Relaxed crystal structures

Ag3In(CN)6 (P-31m), relaxed in r2SCAN:
{"group": "P-31m", "cell": {"a": 6.619, "c": 8.262}, "sites": [["Ag", "3f", 0.5, 0, 0], ["In", "1b", 0, 0, 0.5], ["N", "6k", 0.2629, 0, 0.3368], ["C", "6k", 0.3542, 0, 0.2174]]}

CaAg2(CN)4 (P2/m), relaxed in r2SCAN:
{"group": "P2/m", "cell": {"a": 5.898, "b": 3.811, "c": 10.653, "beta": 120.92}, "sites": [["Ca", "1a", 0, 0, 0], ["Ag", "1c", 0, 0, 0.5], ["Ag", "1h", 0.5, 0.5, 0.5], ["N", "2m", 0.8375, 0, 0.1647], ["C", "2m", 0.8855, 0, 0.2847], ["N", "2n", 0.2754, 0.5, 0.1552], ["C", "2n", 0.3728, 0.5, 0.2818]]}

CaAg3(CN)5 (Pm), relaxed in r2SCAN:
{"group": "Pm", "cell": {"a": 4.74, "b": 3.695, "c": 17.263, "beta": 97.59}, "sites": [["Ca", "1a", 0, 0, 0], ["N", "1b", 0.3407, 0.5, -0.0029], ["C", "1b", 0.588, 0.5, 0.0023], ["N", "1a", 0.0868, 0, 0.1367], ["C", "1a", 0.2465, 0, 0.1938], ["Ag", "1a", 0.5562, 0, 0.2877], ["C", "1a", 0.8951, 0, 0.3735], ["N", "1a", 0.0965, 0, 0.4195], ["Ag", "1a", 0.441, 0, 0.5031], ["N", "1a", 0.7846, 0, 0.587], ["C", "1a", -0.0146, 0, 0.6332], ["Ag", "1a", 0.3246, 0, 0.719], ["C", "1a", 0.6383, 0, 0.8118], ["N", "1a", 0.8047, 0, 0.8676]]}

YAg3(CN)6 (R-3m), relaxed in r2SCAN:
{"group": "R-3m", "cell": {"a": 10.245, "c": 13.295}, "sites": [["Y", "3a", 0, 0, 0], ["Ag", "9e", 0.5, 0, 0], ["N", "18h", 0.1055, 0.211, 0.1077], ["C", "18h", 0.1305, 0.261, 0.1883]]}

Ag3Ir(CN)6 (Im-3m), relaxed in r2SCAN:
{"group": "Im-3m", "cell": {"a": 10.359}, "sites": [["Ag", "6b", 0, 0.5, 0.5], ["Ir", "2a", 0, 0, 0], ["C", "12e", 0.1937, 0, 0], ["N", "12e", 0.3053, 0, 0]]}

AgPt(CN)3 (Cc), relaxed in r2SCAN:
{"group": "Cc", "cell": {"a": 3.457, "b": 20.29, "c": 11.99, "beta": 122.19}, "sites": [["Pt", "4a", 0, 0.0001, 0], ["Ag", "4a", 0.2496, 0.2501, -0.0002], ["C", "4a", 0.3774, -0.0003, 0.1888], ["N", "4a", -0.3942, -0.0004, 0.3025], ["C", "4a", 0.0732, 0.0966, -0.0004], ["N", "4a", 0.121, 0.153, -0.0005], ["C", "4a", 0.9269, 0.9036, 1.0004], ["N", "4a", 0.8787, 0.8471, 1.0005]]}

Ag3Pt2(CN)7 (P1), no spin, relaxed in r2SCAN:
{"group": "P1", "cell": {"a": 9.091, "b": 9.185, "c": 5.89, "alpha": 97.07, "beta": 96.18, "gamma": 66.69}, "sites": [["Pt", "1a", 0, 0, 0], ["Pt", "1a", 0.4863, 0.4864, 0.9947], ["C", "1a", 0.1684, 0.7944, 1.0167], ["N", "1a", 0.2732, 0.6708, 1.019], ["C", "1a", 0.6929, 0.3174, 0.9778], ["N", "1a", 0.8167, 0.2122, 0.9762], ["C", "1a", 0.8917, 0.9694, 0.2524], ["N", "1a", 0.825, 0.9627, 0.4047], ["Ag", "1a", 0.6898, 0.9675, 0.6651], ["C", "1a", 0.5729, 0.9475, 0.9239], ["N", "1a", 0.5234, 0.9148, 0.0749], ["Ag", "1a", 0.519, 0.7885, 0.3343], ["N", "1a", 0.5329, 0.6509, 0.5895], ["C", "1a", 0.5233, 0.5885, 0.7428], ["C", "1a", 0.117, 0.0419, 0.7677], ["N", "1a", 0.1935, 0.0679, 0.6454], ["Ag", "1a", 0.3286, 0.1573, 0.4942], ["N", "1a", 0.412, 0.2968, 0.3437], ["C", "1a", 0.4388, 0.3732, 0.2244]]}

Ag3Ir(CN)6 (Cm), no spin, relaxed in r2SCAN:
{"group": "Cm", "cell": {"a": 7.579, "b": 6.936, "c": 12.982, "beta": 95.9}, "sites": [["Ir", "2a", 0, 0, 0], ["C", "4b", 0.186, 0.1928, 0.9986], ["N", "4b", 0.3037, 0.299, 0.0024], ["C", "2a", 0.0498, 0, 0.155], ["N", "2a", 0.0997, 0, 0.2426], ["Ag", "2a", 0.3418, 0, 0.3327], ["C", "2a", 0.5976, 0, 0.3937], ["N", "2a", 0.7443, 0, 0.4294], ["Ag", "2a", -0.0048, 0, 0.5014], ["N", "2a", 0.2462, 0, 0.5734], ["C", "2a", 0.393, 0, 0.609], ["Ag", "2a", 0.6491, 0, 0.6694], ["N", "2a", 0.8923, 0, 0.7582], ["C", "2a", 0.9453, 0, 0.8453]]}

Ag3Ir(CN)6 (P1), no spin, relaxed in r2SCAN:
{"group": "P1", "cell": {"a": 5.141, "b": 5.144, "c": 12.893, "alpha": 86.41, "beta": 100.71, "gamma": 87.66}, "sites": [["Ir", "1a", 0, 0, 0], ["C", "1a", 0.9952, 0.3788, 0.9984], ["C", "1a", 0.3779, 0.9961, 0.9987], ["N", "1a", 0.0011, 0.602, 0.0027], ["N", "1a", 0.6037, -0.0006, 0.0023], ["C", "1a", 0.0957, -0.0026, 0.1584], ["N", "1a", 0.1697, 0.0193, 0.248], ["Ag", "1a", 0.423, 0.2534, 0.3408], ["C", "1a", 0.6477, 0.5436, 0.3985], ["N", "1a", 0.7655, 0.7184, 0.4305], ["Ag", "1a", 0.9944, -0.004, 0.5012], ["N", "1a", 0.2237, 0.2733, 0.5718], ["C", "1a", 0.3419, 0.4478, 0.604], ["Ag", "1a", 0.5675, 0.7375, 0.6613], ["N", "1a", 0.8223, 0.9727, 0.7528], ["C", "1a", 0.8995, 0.9976, 0.8419]]}

Ag3Ir(CN)6 (Cm), relaxed in r2SCAN:
{"group": "Cm", "cell": {"a": 7.6, "b": 6.914, "c": 12.901, "beta": 95.87}, "sites": [["Ir", "2a", 0, 0, 0], ["C", "4b", 0.1859, 0.193, 0.9985], ["N", "4b", 0.3039, 0.2987, 0.0025], ["C", "2a", 0.0498, 0, 0.1559], ["N", "2a", 0.0999, 0, 0.244], ["Ag", "2a", 0.3427, 0, 0.3333], ["C", "2a", 0.5985, 0, 0.3933], ["N", "2a", 0.745, 0, 0.4288], ["Ag", "2a", 0.9954, 0, 0.5013], ["N", "2a", 0.2457, 0, 0.5737], ["C", "2a", 0.3923, 0, 0.6092], ["Ag", "2a", 0.6483, 0, 0.6687], ["N", "2a", 0.8922, 0, 0.7567], ["C", "2a", 0.9453, 0, 0.8444]]}

Ag3Ir(CN)6 (P-31m), relaxed in r2SCAN:
{"group": "P-31m", "cell": {"a": 6.725, "c": 7.692}, "sites": [["Ag", "3f", 0.5, 0, 0], ["Ir", "1b", 0, 0, 0.5], ["C", "6k", 0.2344, 0, 0.3391], ["N", "6k", 0.3544, 0, 0.2313]]}

Ag3Ir(CN)6 (C2/m), relaxed in r2SCAN:
{"group": "C2/m", "cell": {"a": 6.804, "b": 12.525, "c": 6.73, "beta": 100.81}, "sites": [["Ir", "2a", 0, 0, 0], ["Ag", "2d", 0, 0.5, 0.5], ["Ag", "4h", 0, 0.2679, 0.5], ["C", "4i", 0.7899, 0, 0.1735], ["N", "4i", 0.6756, 0, 0.2809], ["C", "8j", 0.1458, 0.1138, 0.1802], ["N", "8j", 0.2273, 0.1789, 0.289]]}
